Relaxed structures: CsPO3

One point defect at a time was put into CsPO3: O vacancy (2-fold site); Cs vacancy. The perfect cell has 40 atoms. Its lattice was held, and the atoms relaxed.

CsPO3 (Pnma), relaxed in r2SCAN:
{"group": "Pnma", "cell": {"a": 4.587, "b": 6.524, "c": 13.28}, "sites": [["Cs", "4c", 0.2224, 0.25, 0.0969], ["O", "4c", 0.1657, 0.25, 0.7139], ["O", "8d", 0.2276, 0.5532, 0.3751], ["P", "4c", 0.1727, 0.75, 0.3218]]}

CsPO3 (Pnma), relaxed in PBEsol:
{"group": "Pnma", "cell": {"a": 4.589, "b": 6.442, "c": 13.296}, "sites": [["Cs", "4c", 0.226, 0.25, 0.0948], ["O", "4c", 0.1635, 0.25, 0.7135], ["O", "8d", 0.2311, 0.5496, 0.3761], ["P", "4c", 0.1766, 0.75, 0.3223]]}

CsPO3 (Pnma), relaxed in r2SCAN+D3(BJ):
{"group": "Pnma", "cell": {"a": 4.573, "b": 6.497, "c": 13.001}, "sites": [["Cs", "4c", 0.2162, 0.25, 0.1002], ["O", "4c", 0.1754, 0.25, 0.7124], ["O", "8d", 0.2214, 0.5523, 0.377], ["P", "4c", 0.1647, 0.75, 0.3229]]}

A neutral O vacancy (2-fold site) in CsPO3 (Pnma), 40-atom cell, relaxed in r2SCAN:
39
Lattice="-4.5866 6.5238 0 -4.5866 -6.5238 0 4.5866 0 13.2805" pbc="T T T"
Cs -3.574 -4.893 1.235
Cs -3.494 1.631 1.293
O -5.795 -2.88 1.699
O -1.209 -0.382 1.699
O -5.792 -0.312 1.652
O -5.792 3.574 1.652
P -1.452 -1.678 2.387
P -6.039 -1.583 2.387
O -3.001 -1.71 2.869
O -3.001 4.972 2.869
O -0.704 -1.71 3.816
O -5.29 -1.552 3.816
P -3.741 -1.582 4.296
P -3.741 4.844 4.296
O -3.434 -0.268 4.926
O -3.434 3.53 4.926
O -3.542 -2.829 5.085
O 1.045 -0.433 5.085
Cs -5.861 1.631 5.189
Cs -1.122 1.631 5.588
Cs 1.416 -1.855 7.941
Cs -3.171 -1.407 7.941
O -1.13 -3.609 8.105
O -5.716 0.347 8.105
O -0.571 0.341 8.577
O -0.571 2.921 8.577
P -0.965 -4.893 8.841
P -0.498 1.631 9.336
O -4.018 1.631 9.422
O -1.882 -4.893 10.152
O -1.702 1.631 10.447
P 1.198 1.631 10.832
P -3.265 1.631 10.855
O 1.046 -3.607 11.556
O -3.541 0.345 11.556
O 1.107 0.339 11.584
O 1.107 2.923 11.584
Cs -1.175 -1.609 11.979
Cs -1.175 4.871 11.979

A neutral O vacancy (2-fold site) in CsPO3 (Pnma), 40-atom cell, relaxed in PBEsol:
39
Lattice="-4.589 6.4423 0 -4.589 -6.4423 0 4.589 0 13.2955" pbc="T T T"
Cs -3.57 -4.832 1.222
Cs -3.501 1.611 1.25
O -5.793 -0.291 1.635
O -5.793 3.512 1.635
O -5.797 -2.873 1.69
O -1.208 -0.348 1.69
P -1.449 -1.654 2.38
P -6.038 -1.567 2.38
O -3.007 -1.688 2.864
O -3.007 4.909 2.864
O -0.708 -1.694 3.822
O -5.297 -1.528 3.822
P -3.738 -1.572 4.305
P -3.738 4.793 4.305
O -3.429 -0.26 4.958
O -3.429 3.481 4.958
O -3.546 -2.836 5.086
O 1.043 -0.386 5.086
Cs -5.843 1.611 5.235
Cs -1.127 1.611 5.613
Cs 1.405 -1.812 7.918
Cs -3.184 -1.409 7.918
O -1.114 -3.541 8.099
O -5.703 0.32 8.099
O -0.589 0.314 8.58
O -0.589 2.907 8.58
P -0.956 -4.832 8.844
P -0.51 1.611 9.345
O -4.009 1.611 9.44
O -1.883 -4.832 10.157
O -1.697 1.611 10.484
P 1.193 1.611 10.842
P -3.27 1.611 10.889
O 1.042 -3.539 11.595
O -3.547 0.318 11.595
O 1.107 0.312 11.6
O 1.107 2.909 11.6
Cs -1.178 -1.585 12.018
Cs -1.178 4.807 12.018

A neutral O vacancy (2-fold site) in CsPO3 (Pnma), 40-atom cell, relaxed in r2SCAN+D3(BJ):
39
Lattice="-4.573 6.4966 0 -4.573 -6.4966 0 4.573 0 13.0014" pbc="T T T"
Cs -3.589 -4.872 1.238
Cs -3.488 1.624 1.321
O -5.797 -2.861 1.63
O -1.224 -0.387 1.63
O -5.789 -0.292 1.603
O -5.789 3.54 1.603
P -1.472 -1.679 2.322
P -6.045 -1.569 2.322
O -3.024 -1.712 2.791
O -3.024 4.96 2.791
O -0.735 -1.695 3.756
O -5.308 -1.554 3.756
P -3.754 -1.567 4.221
P -3.754 4.815 4.221
O -3.445 -0.243 4.825
O -3.445 3.491 4.825
O -3.542 -2.802 5.022
O 1.031 -0.446 5.022
Cs -5.875 1.624 5.022
Cs -1.127 1.624 5.451
Cs 1.435 -1.862 7.81
Cs -3.138 -1.386 7.81
O -1.116 -3.588 7.9
O -5.689 0.339 7.9
O -0.544 0.333 8.38
O -0.544 2.915 8.38
P -0.941 -4.872 8.63
P -0.467 1.624 9.136
O -3.972 1.624 9.191
O -1.838 -4.872 9.955
O -1.669 1.624 10.248
P -3.237 1.624 10.632
P 1.226 1.624 10.627
O 1.051 -3.586 11.326
O -3.522 0.338 11.326
O 1.131 0.332 11.375
O 1.131 2.916 11.375
Cs -1.155 -1.595 11.687
Cs -1.155 4.843 11.687
